Relaxed point defects in Hg2Ge2AsP3 (C2)

Each is one defect in a periodic cell, named by the atoms that it adds and removes. Nearby atoms may have rearranged, and its site needn't be the most stable one. Unless it was free, the lattice is the bulk crystal's, which may come from another functional.

One interstitial Br atom (As6BrGe12Hg12P18, charge -1), loosely relaxed in r2SCAN:
49
Lattice="3.5441 -8.6583 5.1522 3.5441 8.6583 5.1522 -5.3326 0 10.3082" pbc="T T T"
P 1.2 4.166 3.583
P 1.1 -1.731 4.017
Hg -0.703 0.027 4.477
As 3.636 7.315 5.442
Hg 1.662 2.816 5.693
Hg 1.805 -3.098 6.041
P -0.291 1.429 6.604
P -0.321 -4.327 6.7
Ge 3.938 -6.124 7.133
Ge 4.068 -0.023 7.114
Ge 4.003 5.755 7.262
P 2.113 4.46 7.64
P 1.953 -7.136 7.779
P 2.251 -1.312 7.759
Ge 0.409 -0.026 8.323
Ge 0.293 5.77 8.303
Ge 0.159 -5.869 8.403
P -1.364 -1.395 8.898
P 4.767 1.42 8.867
Hg -3.068 0.354 9.446
Hg 2.952 -2.976 9.597
Hg 3.067 3.201 9.593
As 0.834 -4.457 10.263
As 1.281 1.158 10.256
As 0.857 7.104 10.272
Hg -0.206 3.18 10.533
Hg -1.13 -2.88 11.021
Hg 4.895 -0.019 10.992
P -3.967 0.378 11.749
P 3.048 -1.518 11.75
Ge 1.462 -5.77 12.204
Ge 1.268 -0.071 12.338
Ge 1.519 5.896 12.283
Br -1.947 2.274 12.401
P -0.458 -6.983 12.742
P -0.354 4.68 12.756
P -0.586 -1.367 12.945
Ge -2.343 -5.811 13.488
Ge -2.565 -0.294 13.57
Ge -2.336 5.734 13.657
P 2.047 -4.288 13.957
P 1.913 1.4 14.063
Hg 0.206 3.193 14.71
Hg 0.187 -2.794 14.922
As -1.707 1.202 15.382
As -1.655 -4.658 15.506
Hg 2.357 -0.029 16.119
P 0.525 -1.485 17.035
P 0.452 4.331 16.962

One interstitial Br atom (As6BrGe12Hg12P18, charge +1), loosely relaxed in r2SCAN:
49
Lattice="3.5441 -8.6583 5.1522 3.5441 8.6583 5.1522 -5.3326 0 10.3082" pbc="T T T"
P 1.153 4.237 3.734
P 1.044 -1.648 3.873
Hg -0.755 0.043 4.548
As 3.583 -4.611 5.209
As 3.479 7.05 5.159
Hg 1.621 2.815 5.82
Hg 1.645 -3.037 5.913
P -0.315 1.403 6.652
Ge 4.047 -0.031 7.129
Ge 4.068 5.734 7.128
Ge 3.839 -5.914 7.241
P 2.202 -1.346 7.682
P 2.167 4.512 7.65
P 1.987 -7.13 7.812
Ge 0.339 -0.111 8.328
Ge 0.338 5.813 8.301
Ge 0.166 -5.868 8.428
P -1.443 -1.476 8.921
P 4.751 1.425 8.867
Hg -3.441 -0.039 9.465
Hg 2.885 -2.803 9.646
Hg 3.097 3.221 9.579
Hg -0.039 2.942 10.072
As 1.437 0.965 10.218
As 0.895 -4.488 10.292
As 0.848 7.075 10.323
Hg -1.04 -2.893 11.02
Hg 5.051 0.035 10.979
P -3 -4.332 11.821
P 3.143 -1.426 11.795
P 3.171 4.292 11.865
P -3.549 0.914 11.951
Br -1.95 2.494 12.029
Ge 1.45 -5.794 12.252
Ge 1.446 5.806 12.303
Ge 1.301 -0.072 12.407
P -0.423 4.578 12.829
P -0.442 -7.02 12.866
P -0.562 -1.372 12.969
Ge -2.337 -5.838 13.502
Ge -2.376 5.681 13.528
Ge -2.499 -0.276 13.709
P 2.081 -4.24 13.939
P 1.931 1.407 14.117
Hg 0.195 3.143 14.788
Hg 0.149 -2.844 14.955
As -1.73 1.268 15.444
Hg 2.422 0.012 16.174
P 0.533 -1.454 17.012

One interstitial Br atom (As6BrGe12Hg12P18, atomic moments summing to 0.6 μB), loosely relaxed in r2SCAN:
49
Lattice="3.5441 -8.6583 5.1522 3.5441 8.6583 5.1522 -5.3326 0 10.3082" pbc="T T T"
P 1.138 4.22 3.681
P 1.04 -1.691 3.909
Hg -0.729 0.065 4.502
Hg 1.631 2.809 5.764
Hg 1.663 -3.038 5.952
P -0.31 1.408 6.642
P -0.371 -4.334 6.732
Ge 4.054 -0.021 7.124
Ge 4.04 5.753 7.129
Ge 3.852 -5.945 7.17
P 2.153 4.495 7.632
P 2.218 -1.33 7.71
P 1.963 -7.114 7.785
Ge 0.371 -0.069 8.343
Ge 0.334 5.796 8.312
Ge 0.152 -5.866 8.426
P -1.41 -1.424 8.942
P 4.752 1.44 8.868
Hg -3.31 0.118 9.519
Hg 3.085 3.252 9.593
Hg 2.904 -2.824 9.662
As 1.419 1.031 10.245
As 0.884 -4.483 10.293
Hg -0.07 3.032 10.305
As 0.876 7.086 10.315
Hg -1.053 -2.883 11.034
Hg 5.085 -0.007 10.959
P 3.149 -1.439 11.799
P -3.812 0.696 11.955
Br -1.99 2.361 12.133
Ge 1.457 -5.789 12.253
Ge 1.456 5.857 12.336
Ge 1.303 -0.079 12.398
P -0.404 4.558 12.735
P -0.447 -7.008 12.842
P -0.545 -1.385 12.987
Ge -2.344 -5.815 13.482
Ge -2.369 5.644 13.505
Ge -2.519 -0.312 13.663
P 2.093 -4.272 13.964
P 1.914 1.409 14.111
Hg 0.16 3.158 14.746
Hg 0.206 -2.85 14.964
As -1.732 1.234 15.411
As -1.788 7.05 15.426
As -1.743 -4.581 15.489
Hg 2.438 0.006 16.156
P 0.511 4.334 16.943
P 0.542 -1.452 17.018
